Relaxed point defects in Mn3Sn2Ge (P6/mmm)

Each is one defect in a periodic cell, named by the atoms that it adds and removes. Nearby atoms may have rearranged, and its site needn't be the most stable one. Unless it was free, the lattice is the bulk crystal's, which may come from another functional.

One interstitial H atom (Ge6HMn18Sn12, net moment 44.5 μB), relaxed in r2SCAN with the lattice free:
37
Lattice="-7.8242 -4.5173 0 7.8242 -4.5173 0 0 0 9.1294" pbc="T T T"
Mn -1.307 -6.764 0.023
Mn 1.314 -6.764 0.023
Mn -5.2 -4.517 0.023
Mn 5.206 -4.517 0.023
Mn -1.307 -2.27 0.023
Mn 1.314 -2.27 0.023
Ge -7.821 -4.517 0.414
Sn -2.625 -7.517 2.287
Sn -5.193 -6.034 2.287
Sn 0.003 -5.999 2.287
H -7.821 -4.517 2.296
Sn -5.193 -3 2.287
Sn 0.003 -3.035 2.287
Sn -2.625 -1.517 2.287
Ge -7.821 -4.517 4.148
Mn -3.909 -6.776 4.586
Mn -1.308 -6.764 4.551
Mn 1.314 -6.764 4.551
Mn -5.2 -4.517 4.551
Ge -2.605 -4.517 4.576
Mn 0.003 -4.517 4.586
Ge 2.611 -4.517 4.576
Mn 5.206 -4.517 4.551
Mn -3.909 -2.258 4.586
Mn -1.308 -2.27 4.551
Mn 1.314 -2.27 4.551
Sn -2.581 -7.542 6.852
Sn 0.003 -6.05 6.852
Sn -5.237 -6.009 6.852
Sn -5.237 -3.025 6.852
Sn 0.003 -2.984 6.852
Sn -2.581 -1.492 6.852
Mn -3.909 -6.776 9.117
Ge -2.605 -4.517 9.127
Mn 0.003 -4.517 9.117
Ge 2.611 -4.517 9.127
Mn -3.909 -2.258 9.117

One interstitial O atom (Ge12Mn36OSn24, net moment 90.3 μB), relaxed in r2SCAN with the lattice free:
73
Lattice="5.2134 9.0281 0 5.2134 -9.0281 0 0 0 -13.7896" pbc="T T T"
Mn 1.321 -2.28 -13.781
Mn 2.642 0.002 -13.787
Mn 7.789 0.002 -13.787
Mn 3.897 6.748 -13.781
Ge 5.215 9.022 -13.358
O 5.215 -8.855 -11.496
Sn 5.215 -6.011 -11.496
Sn 5.215 -3.012 -11.496
Sn 2.629 -1.51 -11.496
Sn 7.802 -1.51 -11.496
Sn 2.621 1.517 -11.496
Sn 7.81 1.517 -11.496
Sn 5.215 3.01 -11.496
Sn 5.215 6.001 -11.496
Ge 5.215 9.022 -9.633
Mn 3.893 -6.738 -9.199
Ge 2.607 -4.507 -9.189
Mn 5.215 -4.503 -9.192
Mn 1.321 -2.28 -9.211
Mn 3.919 -2.257 -9.192
Mn 6.512 -2.257 -9.192
Mn 2.642 0.002 -9.205
Ge 5.215 0.004 -9.189
Mn 7.789 0.002 -9.205
Mn 1.324 2.291 -9.199
Mn 3.919 2.265 -9.192
Mn 6.512 2.265 -9.192
Ge 2.611 4.522 -9.189
Mn 5.215 4.511 -9.192
Mn 3.897 6.748 -9.211
Sn 5.215 -6.022 -6.9
Sn 5.215 -3.004 -6.89
Sn 2.599 -1.496 -6.904
Sn 7.832 -1.496 -6.904
Sn 2.602 1.504 -6.901
Sn 7.829 1.504 -6.901
Sn 5.215 3.015 -6.89
Sn 5.215 6.036 -6.905
Mn 3.913 -6.767 -4.601
Ge 2.609 -4.509 -4.601
Mn 5.215 -4.512 -4.601
Mn 1.304 -2.25 -4.601
Mn 3.908 -2.25 -4.601
Mn 6.523 -2.25 -4.601
Ge 0.002 0.005 -4.601
Mn 2.607 0.005 -4.601
Ge 5.215 0.005 -4.601
Mn 7.824 0.005 -4.601
Mn 1.305 2.261 -4.601
Mn 3.909 2.261 -4.601
Mn 6.522 2.261 -4.601
Ge 2.609 4.519 -4.601
Mn 5.215 4.524 -4.601
Mn 3.913 6.778 -4.601
Sn 5.215 -6.022 -2.302
Sn 5.215 -3.004 -2.312
Sn 2.599 -1.496 -2.298
Sn 7.832 -1.496 -2.298
Sn 2.602 1.504 -2.301
Sn 7.829 1.504 -2.301
Sn 5.215 3.015 -2.312
Sn 5.215 6.036 -2.297
Mn 3.893 -6.738 -0.003
Ge 2.607 -4.507 -0.013
Mn 5.215 -4.503 -0.01
Mn 3.919 -2.257 -0.01
Mn 6.512 -2.257 -0.01
Ge 5.215 0.004 -0.013
Mn 1.324 2.291 -0.003
Mn 3.919 2.265 -0.01
Mn 6.512 2.265 -0.01
Ge 2.611 4.522 -0.013
Mn 5.215 4.511 -0.01

One interstitial F atom (FGe12Mn36Sn24, net moment 88.9 μB), relaxed in r2SCAN with the lattice free:
73
Lattice="5.2058 9.0167 0 5.2058 -9.0167 0 0 0 -13.7819" pbc="T T T"
Ge 2.603 4.504 -13.614
Sn 5.197 -6.02 -11.497
Sn 5.197 -3.005 -11.497
Sn 2.603 -1.507 -11.497
Sn 7.809 -1.497 -11.497
Sn 2.603 1.489 -11.497
Sn 7.809 1.498 -11.497
Sn 5.214 2.996 -11.497
F 2.603 4.504 -11.497
Sn 5.214 6.012 -11.497
Ge 2.603 4.504 -9.381
Mn 5.187 -4.513 -9.2
Mn 1.305 -2.257 -9.195
Mn 3.901 -2.257 -9.195
Mn 6.498 -2.242 -9.2
Mn 2.603 -0.008 -9.195
Ge 5.206 -0.004 -9.197
Mn 7.809 0 -9.195
Mn 1.292 2.234 -9.2
Mn 3.914 2.234 -9.2
Mn 6.511 2.248 -9.195
Mn 9.107 2.248 -9.195
Mn 5.225 4.504 -9.2
Ge 7.809 4.504 -9.197
Mn 3.914 6.774 -9.2
Ge 5.206 9.012 -9.197
Sn 5.211 -6.012 -6.905
Sn 5.211 -3.013 -6.905
Sn 2.603 -1.507 -6.898
Sn 7.809 -1.514 -6.905
Sn 2.603 1.505 -6.905
Sn 7.809 1.498 -6.898
Sn 5.2 3.004 -6.905
Sn 5.2 6.003 -6.905
Mn 3.906 -6.766 -4.606
Mn 5.206 -4.513 -4.606
Mn 3.906 -2.26 -4.606
Mn 6.507 -2.259 -4.606
Mn 2.603 -0.002 -4.606
Ge 5.206 -0.004 -4.606
Mn 7.809 -0.007 -4.606
Mn 1.302 2.25 -4.606
Mn 3.904 2.25 -4.606
Mn 6.505 2.251 -4.606
Ge 2.603 4.504 -4.606
Mn 5.205 4.504 -4.606
Ge 7.809 4.504 -4.606
Mn 3.904 6.758 -4.606
Mn 6.505 6.757 -4.606
Ge 5.206 9.012 -4.606
Sn 5.211 -6.012 -2.307
Sn 5.211 -3.013 -2.307
Sn 2.603 -1.507 -2.314
Sn 7.809 -1.514 -2.307
Sn 2.603 1.505 -2.307
Sn 7.809 1.498 -2.314
Sn 5.2 3.004 -2.307
Sn 5.2 6.003 -2.307
Mn 5.187 -4.513 -0.012
Mn 1.305 -2.257 -0.017
Mn 3.901 -2.257 -0.017
Mn 6.498 -2.242 -0.012
Mn 2.603 -0.008 -0.017
Ge 5.206 -0.004 -0.016
Mn 7.809 0 -0.017
Mn 1.292 2.234 -0.012
Mn 3.914 2.234 -0.012
Mn 6.511 2.248 -0.017
Mn 9.107 2.248 -0.017
Mn 5.225 4.504 -0.012
Ge 7.809 4.504 -0.016
Mn 3.914 6.774 -0.012
Ge 5.206 9.012 -0.016

One interstitial B atom (BGe12Mn36Sn24, net moment 89 μB), relaxed in r2SCAN with the lattice free:
73
Lattice="-5.1585 -9.0372 -0.0073 -10.4057 0.0512 0.0073 0.0095 -0.0164 -13.8002" pbc="T T T"
Ge -12.976 -4.501 -13.778
Sn -12.975 -7.558 -11.519
Sn -7.718 -7.541 -11.512
Sn -10.329 -6.031 -11.519
Sn -5.157 -6.007 -11.517
Sn -10.423 -2.988 -11.51
Sn -5.199 -2.999 -11.493
Sn -7.814 -1.538 -11.505
Sn -2.601 -1.499 -11.493
B -12.341 -5.6 -10.129
Ge -15.54 -8.97 -9.199
Mn -7.719 -9.003 -9.208
Mn -9.031 -6.778 -9.219
Mn -6.429 -6.755 -9.214
Mn -14.163 -6.67 -9.234
Mn -10.503 -4.557 -9.234
Ge -7.823 -4.515 -9.199
Mn -5.252 -4.478 -9.189
Ge -2.784 -4.182 -9.185
Mn -9.138 -2.26 -9.207
Mn -6.547 -2.268 -9.201
Mn -1.293 -2.193 -9.189
Mn -3.967 -2.133 -9.197
Ge -5.168 -0.053 -9.184
Mn -7.818 -0.019 -9.212
Mn -11.522 -7.019 -9.147
Sn -12.953 -7.54 -6.903
Sn -7.727 -7.499 -6.909
Sn -10.355 -6.04 -6.903
Sn -5.116 -5.999 -6.92
Sn -10.45 -3.019 -6.912
Sn -5.223 -2.975 -6.904
Sn -7.846 -1.508 -6.902
Sn -2.609 -1.466 -6.904
Mn -11.668 -6.766 -4.602
Mn -9.062 -6.764 -4.609
Mn -6.455 -6.773 -4.614
Mn -14.268 -6.744 -4.611
Mn -10.387 -4.503 -4.611
Ge -7.78 -4.507 -4.612
Mn -5.177 -4.513 -4.612
Ge -2.581 -4.533 -4.623
Mn -1.301 -2.275 -4.612
Mn -9.11 -2.247 -4.607
Mn -6.503 -2.248 -4.603
Mn -3.9 -2.249 -4.607
Mn -7.814 0.015 -4.602
Ge -5.205 0.012 -4.604
Mn -2.599 0.006 -4.603
Ge -0.004 -0.018 -4.612
Sn -12.976 -7.509 -2.314
Sn -7.763 -7.528 -2.319
Sn -10.371 -6.005 -2.314
Sn -5.159 -6.019 -2.314
Sn -10.411 -2.993 -2.307
Sn -5.193 -3.012 -2.308
Sn -7.802 -1.492 -2.312
Sn -2.593 -1.51 -2.308
Mn -11.664 -6.773 -0.018
Mn -9.065 -6.773 -0.021
Mn -6.467 -6.773 -0.02
Mn -14.276 -6.741 -0.011
Mn -10.386 -4.495 -0.011
Ge -7.782 -4.505 -0.011
Mn -5.178 -4.513 -0.007
Mn -3.897 -2.254 -0.001
Mn -1.3 -2.274 -0.007
Mn -9.104 -2.237 -0.013
Mn -6.498 -2.248 -0.009
Ge -10.411 0.036 -0.004
Mn -7.805 0.013 -0.013
Ge -5.201 0.004 -0.01
Mn -2.602 0.002 -0.009

One interstitial C atom (CGe12Mn36Sn24, net moment 88 μB), relaxed in r2SCAN with the lattice free:
73
Lattice="-5.1396 -9.0486 0 -10.4061 0.0732 0 0 -0.0001 -13.7762" pbc="T T T"
Ge -10.275 -8.994 -13.769
Mn -7.581 -8.956 -13.769
C -5.756 -7.95 -13.769
Mn -3.973 -6.873 -13.769
Mn -11.689 -6.755 -13.769
Mn -9.087 -6.736 -13.769
Mn -6.63 -6.437 -13.769
Ge -2.594 -4.559 -13.769
Mn -10.416 -4.513 -13.769
Mn -5.143 -4.459 -13.769
Ge -7.811 -4.392 -13.769
Mn -8.988 -2.352 -13.769
Mn -11.689 -2.29 -13.769
Mn -6.404 -2.196 -13.769
Mn -3.825 -2.215 -13.769
Ge -10.122 -0.389 -13.769
Mn -7.692 0.017 -13.769
Sn -13.01 -7.508 -11.478
Sn -7.79 -7.435 -11.458
Sn -10.409 -5.992 -11.468
Sn -5.185 -5.931 -11.458
Sn -10.361 -2.991 -11.479
Sn -5.126 -2.942 -11.468
Sn -7.749 -1.483 -11.479
Sn -2.513 -1.448 -11.478
Mn -12.947 -8.987 -9.179
Ge -10.339 -8.992 -9.182
Mn -7.727 -8.998 -9.182
Ge -5.131 -9.033 -9.199
Mn -3.863 -6.767 -9.182
Mn -11.676 -6.722 -9.175
Mn -9.072 -6.729 -9.164
Mn -6.46 -6.731 -9.174
Mn -10.375 -4.462 -9.17
Ge -7.767 -4.469 -9.175
Mn -5.156 -4.468 -9.164
Ge -2.563 -4.503 -9.182
Mn -11.669 -2.169 -9.179
Mn -9.075 -2.203 -9.182
Mn -6.468 -2.206 -9.17
Mn -3.861 -2.21 -9.175
Sn -12.976 -7.477 -6.881
Sn -7.755 -7.495 -6.881
Sn -10.371 -5.967 -6.881
Sn -5.152 -5.992 -6.881
Sn -5.167 -2.962 -6.881
Sn -10.38 -2.94 -6.881
Sn -2.556 -1.461 -6.881
Sn -7.784 -1.441 -6.881
Mn -12.947 -8.987 -4.582
Ge -10.339 -8.992 -4.58
Mn -7.727 -8.998 -4.58
Ge -5.131 -9.033 -4.563
Mn -3.863 -6.767 -4.58
Mn -11.676 -6.722 -4.587
Mn -9.072 -6.729 -4.598
Mn -6.46 -6.731 -4.587
Mn -10.375 -4.462 -4.592
Ge -7.767 -4.469 -4.587
Mn -5.156 -4.468 -4.598
Ge -2.563 -4.503 -4.58
Mn -11.669 -2.169 -4.582
Mn -9.075 -2.203 -4.58
Mn -6.468 -2.206 -4.592
Mn -3.861 -2.21 -4.587
Sn -13.01 -7.508 -2.284
Sn -7.79 -7.435 -2.303
Sn -10.409 -5.992 -2.293
Sn -5.185 -5.931 -2.303
Sn -10.361 -2.991 -2.283
Sn -5.126 -2.942 -2.293
Sn -7.749 -1.483 -2.283
Sn -2.513 -1.448 -2.284
